Relaxed structures from a DFT study of the etch step (*Si)(*SiH)2SiH + NH3(g) → (*Si)(*SiH)SiH(NH2) + *SiH2 (NH3 breaking the Si-Si chain bond) on Si(110), with one H on each top Si atom

They can include metastable forms, forms that only their symmetry keeps from distorting, and reference structures, such as a clean host or a free molecule. Many lattices were held, and may come from another functional. Learned potentials proposed many of the starting structures, and made any amorphous part.

A slab (27 H, 1 N and 60 Si atoms), relaxed in r2SCAN+rVV10 with the first 24 atoms held:
88
Lattice="11.531 0 0 0 10.8715 0 0 0 25" pbc="T T F"
H 0 0.874 6
H 3.844 0.874 6
H 7.687 0.874 6
H 1.922 3.203 6
H 5.766 3.203 6
H 9.609 3.203 6
H 0 6.309 6
H 3.844 6.309 6
H 7.687 6.309 6
H 1.922 8.639 6
H 5.766 8.639 6
H 9.609 8.639 6
Si 0 0 7.214
Si 3.844 0 7.214
Si 7.687 0 7.214
Si 1.922 4.077 7.214
Si 5.766 4.077 7.214
Si 9.609 4.077 7.214
Si 0 5.436 7.214
Si 3.844 5.436 7.214
Si 7.687 5.436 7.214
Si 1.922 9.513 7.214
Si 5.766 9.513 7.214
Si 9.609 9.513 7.214
Si 0 1.359 9.126
Si 3.845 1.359 9.127
Si 7.687 1.359 9.127
Si 1.922 2.716 9.126
Si 5.766 2.718 9.127
Si 9.609 2.716 9.127
Si 0 6.796 9.127
Si 3.844 6.796 9.125
Si 7.688 6.796 9.125
Si 1.923 8.154 9.128
Si 5.766 8.153 9.126
Si 9.609 8.154 9.128
Si 3.847 0.003 11.047
Si 7.685 0.003 11.048
Si 1.923 4.076 11.043
Si 5.766 4.076 11.045
Si 9.609 4.076 11.044
Si 0.001 5.434 11.043
Si 3.845 5.433 11.039
Si 7.687 5.433 11.039
Si 1.925 9.515 11.045
Si 5.766 9.513 11.045
Si 9.607 9.514 11.045
Si 0 10.869 11.043
Si 0 1.359 12.959
Si 3.854 1.369 12.964
Si 7.678 1.369 12.964
Si 1.923 2.714 12.961
Si 5.766 2.747 12.984
Si 9.608 2.715 12.962
Si 0.001 6.795 12.959
Si 3.844 6.787 12.958
Si 7.688 6.786 12.958
Si 1.924 8.149 12.96
Si 5.766 8.145 12.958
Si 9.608 8.149 12.96
Si 1.921 4.084 14.866
Si 5.766 4.103 14.919
Si 9.61 4.085 14.867
Si 0 5.425 14.865
Si 3.836 5.432 14.877
Si 7.695 5.433 14.878
Si 1.923 9.52 14.866
Si 5.767 9.518 14.862
Si 9.609 9.52 14.865
Si 0.001 10.861 14.865
Si 3.845 10.861 14.867
Si 7.688 10.862 14.867
H 0 0.859 16.081
H 3.848 0.852 16.088
H 7.686 0.851 16.088
H 1.916 3.212 16.081
H 5.765 3.18 16.089
H 9.615 3.214 16.082
H 0 6.295 16.081
H 3.769 6.342 16.058
H 7.76 6.346 16.057
H 5.767 8.647 16.081
H 1.923 8.653 16.084
H 9.61 8.654 16.084
H 5.746 6.636 17.628
N 5.788 5.678 17.963
H 6.619 5.609 18.54
H 4.991 5.551 18.578

A slab (27 H, 1 N and 60 Si atoms), relaxed in r2SCAN+rVV10 with the first 24 atoms held:
88
Lattice="11.531 0 0 0 10.8715 0 0 0 25" pbc="T T F"
H 0 0.874 6
H 3.844 0.874 6
H 7.687 0.874 6
H 1.922 3.203 6
H 5.766 3.203 6
H 9.609 3.203 6
H 0 6.309 6
H 3.844 6.309 6
H 7.687 6.309 6
H 1.922 8.639 6
H 5.766 8.639 6
H 9.609 8.639 6
Si 0 0 7.214
Si 3.844 0 7.214
Si 7.687 0 7.214
Si 1.922 4.077 7.214
Si 5.766 4.077 7.214
Si 9.609 4.077 7.214
Si 0 5.436 7.214
Si 3.844 5.436 7.214
Si 7.687 5.436 7.214
Si 1.922 9.513 7.214
Si 5.766 9.513 7.214
Si 9.609 9.513 7.214
Si 3.85 1.365 9.124
Si 7.686 1.361 9.129
Si 11.519 1.369 9.118
Si 1.921 2.71 9.123
Si 5.766 2.726 9.144
Si 9.601 2.723 9.126
Si 0.002 6.791 9.123
Si 3.846 6.794 9.125
Si 7.686 6.791 9.132
Si 9.612 8.147 9.123
Si 1.922 8.154 9.124
Si 5.768 8.153 9.123
Si 3.856 0.012 11.041
Si 11.516 0.023 11.037
Si 1.923 4.065 11.04
Si 0 5.417 11.03
Si 3.839 5.424 11.037
Si 5.777 9.522 11.032
Si 9.614 9.5 11.04
Si 1.911 9.561 11.007
Si 7.705 10.866 11.042
Si 5.766 4.068 11.091
Si 9.601 4.068 11.054
Si 7.681 5.427 11.052
Si 0.011 6.796 12.922
Si 3.794 6.869 12.878
Si 9.597 8.109 12.94
Si 1.881 8.213 12.905
Si 5.752 8.151 12.933
Si 3.863 1.35 12.978
Si 7.694 1.323 12.98
Si 11.528 1.382 12.962
Si 1.949 2.714 12.965
Si 5.781 2.707 13.027
Si 9.601 2.728 12.988
Si 7.655 6.764 12.98
Si 0.064 5.454 14.837
Si 1.886 9.535 14.846
Si 9.627 9.459 14.843
Si 11.501 10.869 14.85
Si 1.975 4.11 14.852
Si 9.679 4.142 14.872
Si 7.728 5.438 14.925
Si 3.603 5.787 14.919
Si 5.742 9.473 14.86
Si 3.832 10.833 14.87
Si 7.694 10.762 14.865
Si 6.337 3.559 15.184
H 4.976 5.406 15.341
H 7.399 2.577 15.524
H 0.079 6.33 16.047
H 3.151 6.761 15.952
H 3.825 0.813 16.098
H 11.479 0.849 16.078
H 1.994 3.289 16.103
H 9.725 3.289 16.098
H 7.729 6.328 16.125
H 5.727 8.579 16.059
H 9.666 8.596 16.063
H 1.845 8.666 16.057
H 7.733 0.643 16.152
N 5.321 3.343 16.555
H 4.374 3.681 16.626
H 5.443 2.481 17.067

A slab (27 H, 1 N and 60 Si atoms), relaxed in r2SCAN+rVV10 with the first 24 atoms held:
88
Lattice="11.531 0 0 0 10.8715 0 0 0 25" pbc="T T F"
H 0 0.874 6
H 3.844 0.874 6
H 7.687 0.874 6
H 1.922 3.203 6
H 5.766 3.203 6
H 9.609 3.203 6
H 0 6.309 6
H 3.844 6.309 6
H 7.687 6.309 6
H 1.922 8.639 6
H 5.766 8.639 6
H 9.609 8.639 6
Si 0 0 7.214
Si 3.844 0 7.214
Si 7.687 0 7.214
Si 1.922 4.077 7.214
Si 5.766 4.077 7.214
Si 9.609 4.077 7.214
Si 0 5.436 7.214
Si 3.844 5.436 7.214
Si 7.687 5.436 7.214
Si 1.922 9.513 7.214
Si 5.766 9.513 7.214
Si 9.609 9.513 7.214
Si 0.002 1.359 9.127
Si 3.844 1.359 9.126
Si 7.687 1.359 9.127
Si 1.923 2.717 9.125
Si 5.766 2.717 9.125
Si 9.61 2.716 9.127
Si 0 6.797 9.126
Si 3.844 6.795 9.128
Si 7.687 6.797 9.126
Si 1.923 8.154 9.128
Si 5.765 8.154 9.127
Si 9.61 8.154 9.127
Si 3.845 0 11.045
Si 1.924 4.08 11.039
Si 5.766 4.08 11.038
Si 9.61 4.079 11.043
Si 0.002 5.437 11.043
Si 3.845 5.438 11.047
Si 7.688 5.437 11.042
Si 1.926 9.509 11.048
Si 5.763 9.51 11.048
Si 9.61 9.515 11.043
Si 0.004 10.869 11.044
Si 7.686 10.87 11.045
Si 0.004 1.364 12.957
Si 3.845 1.368 12.959
Si 7.687 1.363 12.959
Si 1.923 2.727 12.958
Si 5.768 2.726 12.957
Si 9.611 2.718 12.959
Si 0.003 6.799 12.959
Si 3.846 6.767 12.986
Si 7.688 6.799 12.96
Si 1.933 8.145 12.966
Si 5.758 8.145 12.965
Si 9.611 8.154 12.959
Si 1.915 4.079 14.878
Si 5.776 4.08 14.875
Si 9.612 4.088 14.865
Si 0.001 5.429 14.864
Si 3.845 5.407 14.92
Si 7.691 5.428 14.864
Si 1.923 9.524 14.867
Si 5.767 9.524 14.867
Si 9.612 9.524 14.865
Si 0.002 10.867 14.863
Si 3.845 10.866 14.863
Si 7.689 10.864 14.866
H 0.002 0.863 16.081
H 3.845 0.863 16.083
H 7.688 0.861 16.084
H 1.848 3.169 16.059
H 5.843 3.171 16.057
H 9.613 3.218 16.081
H 3.847 6.326 16.092
H 7.694 6.298 16.081
H 11.528 6.299 16.08
H 1.921 8.666 16.09
H 5.766 8.663 16.089
H 9.613 8.656 16.082
H 3.869 2.835 17.673
N 3.858 3.808 17.963
H 4.705 3.96 18.501
H 3.08 3.91 18.608

A slab (27 H, 1 N and 60 Si atoms), relaxed in r2SCAN+rVV10 with the first 24 atoms held:
88
Lattice="11.531 0 0 0 10.8715 0 0 0 25" pbc="T T F"
H 0 0.874 6
H 3.844 0.874 6
H 7.687 0.874 6
H 1.922 3.203 6
H 5.766 3.203 6
H 9.609 3.203 6
H 0 6.309 6
H 3.844 6.309 6
H 7.687 6.309 6
H 1.922 8.639 6
H 5.766 8.639 6
H 9.609 8.639 6
Si 0 0 7.214
Si 3.844 0 7.214
Si 7.687 0 7.214
Si 1.922 4.077 7.214
Si 5.766 4.077 7.214
Si 9.609 4.077 7.214
Si 0 5.436 7.214
Si 3.844 5.436 7.214
Si 7.687 5.436 7.214
Si 1.922 9.513 7.214
Si 5.766 9.513 7.214
Si 9.609 9.513 7.214
Si 0.001 1.359 9.127
Si 3.844 1.359 9.126
Si 7.687 1.359 9.127
Si 1.922 2.717 9.126
Si 5.766 2.717 9.124
Si 9.61 2.717 9.127
Si 0 6.797 9.126
Si 3.844 6.797 9.125
Si 7.688 6.797 9.126
Si 1.922 8.154 9.127
Si 5.766 8.154 9.127
Si 9.61 8.154 9.127
Si 0.003 -0.001 11.045
Si 3.845 0.001 11.045
Si 7.686 0 11.045
Si 1.924 4.08 11.039
Si 5.766 4.079 11.037
Si 9.61 4.079 11.043
Si 0.001 5.437 11.043
Si 3.845 5.437 11.041
Si 7.688 5.437 11.043
Si 1.925 9.511 11.047
Si 5.764 9.511 11.047
Si 9.61 9.515 11.044
Si 0.005 1.365 12.959
Si 3.847 1.368 12.959
Si 7.685 1.365 12.96
Si 1.925 2.728 12.96
Si 5.767 2.73 12.958
Si 9.611 2.717 12.96
Si 0.002 6.8 12.959
Si 3.846 6.77 12.975
Si 7.687 6.796 12.962
Si 1.932 8.145 12.962
Si 5.759 8.146 12.962
Si 9.609 8.154 12.96
Si 1.921 4.089 14.874
Si 5.772 4.081 14.881
Si 9.613 4.088 14.865
Si 0.001 5.431 14.864
Si 3.85 5.421 14.911
Si 7.69 5.426 14.869
Si 1.924 9.522 14.865
Si 5.764 9.522 14.866
Si 9.609 9.525 14.865
Si 0.002 10.864 14.863
Si 3.844 10.867 14.865
Si 7.685 10.865 14.866
H 0.001 0.858 16.082
H 3.843 0.865 16.082
H 7.683 0.86 16.085
H 1.868 3.184 16.062
H 5.823 3.166 16.058
H 9.62 3.215 16.08
H 7.697 6.299 16.084
H 11.528 6.301 16.081
H 3.843 6.358 16.068
H 1.924 8.659 16.086
H 5.763 8.657 16.087
H 9.611 8.657 16.082
H 3.076 3.562 18.101
N 3.913 4.136 18.072
H 4.675 3.552 18.399
H 3.789 4.87 18.761

A slab (27 H, 1 N and 60 Si atoms), relaxed in r2SCAN+rVV10 with the first 24 atoms held:
88
Lattice="11.531 0 0 0 10.8715 0 0 0 25" pbc="T T F"
H 0 0.874 6
H 3.844 0.874 6
H 7.687 0.874 6
H 1.922 3.203 6
H 5.766 3.203 6
H 9.609 3.203 6
H 0 6.309 6
H 3.844 6.309 6
H 7.687 6.309 6
H 1.922 8.639 6
H 5.766 8.639 6
H 9.609 8.639 6
Si 0 0 7.214
Si 3.844 0 7.214
Si 7.687 0 7.214
Si 1.922 4.077 7.214
Si 5.766 4.077 7.214
Si 9.609 4.077 7.214
Si 0 5.436 7.214
Si 3.844 5.436 7.214
Si 7.687 5.436 7.214
Si 1.922 9.513 7.214
Si 5.766 9.513 7.214
Si 9.609 9.513 7.214
Si 0 1.36 9.127
Si 3.844 1.359 9.126
Si 7.688 1.359 9.127
Si 1.922 2.717 9.126
Si 5.766 2.717 9.125
Si 9.609 2.717 9.128
Si 0 6.796 9.127
Si 3.844 6.797 9.125
Si 7.687 6.796 9.127
Si 1.921 8.154 9.127
Si 5.766 8.154 9.127
Si 9.609 8.154 9.127
Si 0 0.001 11.045
Si 3.843 0 11.044
Si 7.687 0 11.044
Si 1.922 4.078 11.042
Si 5.766 4.078 11.041
Si 9.609 4.077 11.046
Si 0 5.435 11.044
Si 3.844 5.436 11.04
Si 7.688 5.436 11.045
Si 1.921 9.513 11.045
Si 5.765 9.513 11.045
Si 9.609 9.513 11.045
Si 0 1.36 12.964
Si 3.844 1.36 12.961
Si 7.687 1.359 12.963
Si 1.922 2.72 12.96
Si 5.765 2.719 12.958
Si 9.609 2.718 12.965
Si 0.001 6.795 12.962
Si 3.844 6.792 12.958
Si 7.686 6.796 12.964
Si 1.923 8.152 12.963
Si 5.764 8.154 12.963
Si 9.61 8.153 12.962
Si 1.921 4.089 14.869
Si 5.766 4.086 14.869
Si 9.608 4.085 14.875
Si 3.845 5.429 14.872
Si 7.687 5.427 14.872
Si 11.529 5.428 14.872
Si 1.924 9.521 14.87
Si 5.765 9.523 14.872
Si 9.61 9.518 14.871
Si 0.001 10.86 14.87
Si 3.844 10.865 14.87
Si 7.689 10.861 14.87
H -0.001 0.86 16.084
H 3.842 0.867 16.084
H 7.695 0.86 16.084
H 1.914 3.209 16.078
H 5.774 3.202 16.074
H 9.603 3.216 16.091
H 0 6.302 16.085
H 3.847 6.324 16.068
H 7.68 6.294 16.09
H 1.926 8.65 16.084
H 9.609 8.646 16.084
H 5.762 8.651 16.086
H 3.753 3.403 17.733
H 3.18 4.859 18.179
N 3.776 4.094 18.477
H 4.723 4.457 18.504

A slab (27 H, 1 N and 60 Si atoms), relaxed in r2SCAN+rVV10 with the first 24 atoms held:
88
Lattice="11.531 0 0 0 10.8715 0 0 0 25" pbc="T T F"
H 0 0.874 6
H 3.844 0.874 6
H 7.687 0.874 6
H 1.922 3.203 6
H 5.766 3.203 6
H 9.609 3.203 6
H 0 6.309 6
H 3.844 6.309 6
H 7.687 6.309 6
H 1.922 8.639 6
H 5.766 8.639 6
H 9.609 8.639 6
Si 0 0 7.214
Si 3.844 0 7.214
Si 7.687 0 7.214
Si 1.922 4.077 7.214
Si 5.766 4.077 7.214
Si 9.609 4.077 7.214
Si 0 5.436 7.214
Si 3.844 5.436 7.214
Si 7.687 5.436 7.214
Si 1.922 9.513 7.214
Si 5.766 9.513 7.214
Si 9.609 9.513 7.214
Si -0.001 1.359 9.127
Si 3.845 1.359 9.127
Si 7.687 1.359 9.126
Si 1.922 2.716 9.127
Si 5.766 2.717 9.124
Si 9.609 2.717 9.125
Si 0 6.797 9.126
Si 3.844 6.796 9.126
Si 7.687 6.796 9.127
Si 1.922 8.154 9.127
Si 5.766 8.154 9.127
Si 9.609 8.154 9.127
Si 7.688 0.001 11.045
Si 1.922 4.078 11.043
Si 5.766 4.079 11.039
Si 9.608 4.08 11.038
Si 0.001 5.436 11.042
Si 3.844 5.437 11.043
Si 7.687 5.437 11.045
Si 1.923 9.515 11.043
Si 5.769 9.51 11.048
Si 9.606 9.509 11.048
Si 3.847 10.87 11.045
Si 11.529 10.869 11.045
Si 3.847 1.363 12.96
Si 7.687 1.368 12.958
Si 11.529 1.363 12.958
Si 1.922 2.717 12.96
Si 5.765 2.727 12.959
Si 9.611 2.727 12.957
Si 0 6.799 12.958
Si 3.845 6.798 12.96
Si 7.687 6.766 12.984
Si 5.775 8.144 12.964
Si 9.6 8.143 12.964
Si 1.922 8.155 12.959
Si 1.922 4.088 14.865
Si 5.759 4.081 14.878
Si 9.619 4.083 14.874
Si 0.003 5.431 14.863
Si 3.843 5.429 14.866
Si 7.688 5.411 14.92
Si 1.921 9.523 14.866
Si 5.766 9.522 14.867
Si 9.609 9.52 14.867
Si 3.844 10.863 14.866
Si 7.689 10.864 14.862
Si 11.529 10.864 14.864
H 3.844 0.859 16.084
H 7.689 0.862 16.082
H 11.528 0.859 16.082
H 1.92 3.219 16.082
H 5.695 3.169 16.059
H 9.69 3.172 16.054
H 0.006 6.302 16.079
H 3.838 6.301 16.081
H 7.69 6.337 16.086
H 1.921 8.654 16.082
H 5.768 8.661 16.088
H 9.607 8.657 16.088
H 7.773 2.913 17.603
N 7.685 3.867 17.938
H 6.859 3.893 18.526
H 8.483 4.037 18.543

A slab (27 H, 1 N and 60 Si atoms), relaxed in r2SCAN+rVV10 with the first 24 atoms held:
88
Lattice="11.531 0 0 0 10.8715 0 0 0 25" pbc="T T F"
H 0 0.874 6
H 3.844 0.874 6
H 7.687 0.874 6
H 1.922 3.203 6
H 5.766 3.203 6
H 9.609 3.203 6
H 0 6.309 6
H 3.844 6.309 6
H 7.687 6.309 6
H 1.922 8.639 6
H 5.766 8.639 6
H 9.609 8.639 6
Si 0 0 7.214
Si 3.844 0 7.214
Si 7.687 0 7.214
Si 1.922 4.077 7.214
Si 5.766 4.077 7.214
Si 9.609 4.077 7.214
Si 0 5.436 7.214
Si 3.844 5.436 7.214
Si 7.687 5.436 7.214
Si 1.922 9.513 7.214
Si 5.766 9.513 7.214
Si 9.609 9.513 7.214
Si 0.012 1.368 9.118
Si 3.845 1.361 9.128
Si 7.68 1.365 9.124
Si 1.929 2.723 9.126
Si 5.765 2.726 9.145
Si 9.609 2.71 9.122
Si 3.845 6.79 9.133
Si 7.684 6.794 9.125
Si 11.529 6.792 9.123
Si 1.92 8.146 9.123
Si 5.763 8.152 9.123
Si 9.608 8.154 9.124
Si 0.015 0.023 11.037
Si 7.674 0.012 11.042
Si 9.607 4.065 11.039
Si 7.691 5.423 11.036
Si 11.53 5.417 11.029
Si 1.917 9.5 11.039
Si 5.753 9.522 11.031
Si 9.62 9.562 11.006
Si 3.825 10.867 11.041
Si 1.929 4.068 11.053
Si 5.765 4.066 11.094
Si 3.849 5.425 11.052
Si 11.519 6.796 12.92
Si 7.739 6.872 12.874
Si 1.933 8.109 12.938
Si 5.778 8.151 12.933
Si 9.651 8.215 12.903
Si 3.836 1.323 12.979
Si 7.667 1.349 12.979
Si 0.001 1.38 12.962
Si 1.927 2.726 12.987
Si 5.749 2.706 13.032
Si 9.581 2.713 12.964
Si 3.875 6.764 12.98
Si 9.558 4.11 14.849
Si 11.468 5.455 14.835
Si 1.901 9.457 14.842
Si 9.643 9.533 14.846
Si 1.85 4.141 14.871
Si 3.801 5.436 14.924
Si 7.927 5.782 14.909
Si 5.786 9.472 14.861
Si 3.833 10.761 14.863
Si 7.697 10.831 14.872
Si 0.027 10.867 14.85
Si 5.197 3.561 15.19
H 6.55 5.387 15.306
H 4.137 2.58 15.54
H 11.451 6.331 16.046
H 8.358 6.751 15.954
H 3.791 0.644 16.148
H 0.051 0.847 16.079
H 7.705 0.812 16.1
H 1.802 3.288 16.096
H 9.538 3.291 16.101
H 3.797 6.325 16.124
H 1.863 8.593 16.061
H 5.8 8.577 16.058
H 9.685 8.66 16.054
N 6.213 3.356 16.562
H 7.16 3.694 16.631
H 6.091 2.498 17.082

A slab (27 H, 1 N and 60 Si atoms), relaxed in r2SCAN+rVV10 with the first 24 atoms held:
88
Lattice="11.531 0 0 0 10.8715 0 0 0 25" pbc="T T F"
H 0 0.874 6
H 3.844 0.874 6
H 7.687 0.874 6
H 1.922 3.203 6
H 5.766 3.203 6
H 9.609 3.203 6
H 0 6.309 6
H 3.844 6.309 6
H 7.687 6.309 6
H 1.922 8.639 6
H 5.766 8.639 6
H 9.609 8.639 6
Si 0 0 7.214
Si 3.844 0 7.214
Si 7.687 0 7.214
Si 1.922 4.077 7.214
Si 5.766 4.077 7.214
Si 9.609 4.077 7.214
Si 0 5.436 7.214
Si 3.844 5.436 7.214
Si 7.687 5.436 7.214
Si 1.922 9.513 7.214
Si 5.766 9.513 7.214
Si 9.609 9.513 7.214
Si 0.013 1.37 9.117
Si 3.844 1.362 9.127
Si 7.68 1.366 9.123
Si 1.93 2.724 9.125
Si 5.765 2.728 9.149
Si 9.61 2.71 9.122
Si 3.846 6.789 9.135
Si 7.683 6.793 9.125
Si 11.528 6.791 9.122
Si 1.918 8.145 9.123
Si 5.762 8.152 9.123
Si 9.608 8.153 9.123
Si 0.015 0.029 11.037
Si 7.672 0.009 11.036
Si 9.606 4.065 11.037
Si -0.001 5.416 11.028
Si 7.696 5.429 11.04
Si 1.913 9.497 11.04
Si 5.75 9.521 11.03
Si 9.623 9.568 10.998
Si 3.82 10.861 11.034
Si 1.928 4.066 11.054
Si 5.768 4.071 11.1
Si 3.848 5.425 11.058
Si 11.521 6.796 12.917
Si 7.759 6.878 12.876
Si 1.936 8.106 12.941
Si 5.79 8.145 12.925
Si 9.662 8.221 12.889
Si 3.821 1.308 12.975
Si 7.675 1.341 12.976
Si 11.525 1.387 12.964
Si 1.922 2.728 12.991
Si 5.743 2.676 13.018
Si 9.575 2.725 12.97
Si 3.882 6.764 12.985
Si 11.433 5.455 14.83
Si 1.903 9.456 14.844
Si 9.657 9.525 14.838
Si 1.825 4.15 14.872
Si 9.507 4.123 14.857
Si 3.796 5.425 14.925
Si 7.877 5.8 14.924
Si 5.788 9.461 14.855
Si 3.839 10.754 14.866
Si 7.705 10.809 14.859
Si 0.032 10.87 14.85
Si 5.138 3.503 15.146
H 6.462 5.533 15.258
H 4.005 2.582 15.444
H 8.356 6.769 15.95
H 11.43 6.337 16.037
H 9.695 8.65 16.045
H 3.814 0.639 16.15
H 0.051 0.847 16.081
H 7.722 0.778 16.099
H 1.773 3.298 16.099
H 9.518 3.285 16.094
H 3.817 6.306 16.131
H 1.858 8.593 16.064
H 5.806 8.57 16.054
H 6.992 2.606 16.329
N 6.3 3.339 16.417
H 5.95 3.364 17.366

A slab (27 H, 1 N and 60 Si atoms), relaxed in r2SCAN+rVV10 with the first 24 atoms held:
88
Lattice="11.531 0 0 0 10.8715 0 0 0 25" pbc="T T F"
H 0 0.874 6
H 3.844 0.874 6
H 7.687 0.874 6
H 1.922 3.203 6
H 5.766 3.203 6
H 9.609 3.203 6
H 0 6.31 6
H 3.844 6.31 6
H 7.687 6.31 6
H 1.922 8.639 6
H 5.766 8.639 6
H 9.609 8.639 6
Si 0 0 7.214
Si 3.844 0 7.214
Si 7.687 0 7.214
Si 1.922 4.077 7.214
Si 5.766 4.077 7.214
Si 9.609 4.077 7.214
Si 0 5.436 7.214
Si 3.844 5.436 7.214
Si 7.687 5.436 7.214
Si 1.922 9.513 7.214
Si 5.766 9.513 7.214
Si 9.609 9.513 7.214
Si 3.85 1.365 9.124
Si 7.686 1.361 9.128
Si 11.52 1.369 9.118
Si 1.921 2.71 9.123
Si 5.766 2.726 9.145
Si 9.601 2.723 9.126
Si 0.002 6.792 9.123
Si 3.847 6.794 9.126
Si 7.686 6.791 9.132
Si 9.611 8.147 9.123
Si 1.922 8.155 9.124
Si 5.768 8.153 9.124
Si 3.856 0.012 11.042
Si 11.517 0.024 11.038
Si 1.923 4.065 11.039
Si 0 5.417 11.029
Si 3.839 5.424 11.036
Si 5.777 9.523 11.031
Si 9.614 9.501 11.04
Si 1.911 9.561 11.007
Si 7.705 10.867 11.042
Si 5.766 4.067 11.093
Si 9.601 4.068 11.053
Si 7.681 5.426 11.051
Si 0.012 6.796 12.921
Si 3.794 6.87 12.877
Si 9.599 8.109 12.938
Si 1.881 8.213 12.904
Si 5.754 8.151 12.932
Si 3.864 1.35 12.978
Si 7.694 1.324 12.979
Si 11.53 1.383 12.962
Si 1.95 2.714 12.965
Si 5.781 2.708 13.031
Si 9.602 2.728 12.987
Si 7.656 6.765 12.978
Si 0.063 5.454 14.835
Si 1.887 9.536 14.845
Si 9.629 9.458 14.842
Si 11.502 10.869 14.849
Si 1.975 4.11 14.852
Si 9.679 4.143 14.871
Si 7.729 5.439 14.923
Si 3.598 5.789 14.917
Si 5.744 9.473 14.86
Si 3.833 10.832 14.87
Si 7.697 10.762 14.864
Si 6.336 3.563 15.188
H 4.97 5.414 15.349
H 7.396 2.58 15.531
H 3.137 6.765 15.944
H 0.08 6.331 16.046
H 7.737 0.645 16.149
H 3.827 0.812 16.098
H 11.479 0.849 16.078
H 1.991 3.289 16.102
H 9.724 3.29 16.097
H 7.731 6.328 16.123
H 5.73 8.578 16.058
H 9.668 8.595 16.062
H 1.843 8.666 16.056
N 5.325 3.357 16.563
H 4.387 3.713 16.646
H 5.439 2.493 17.075
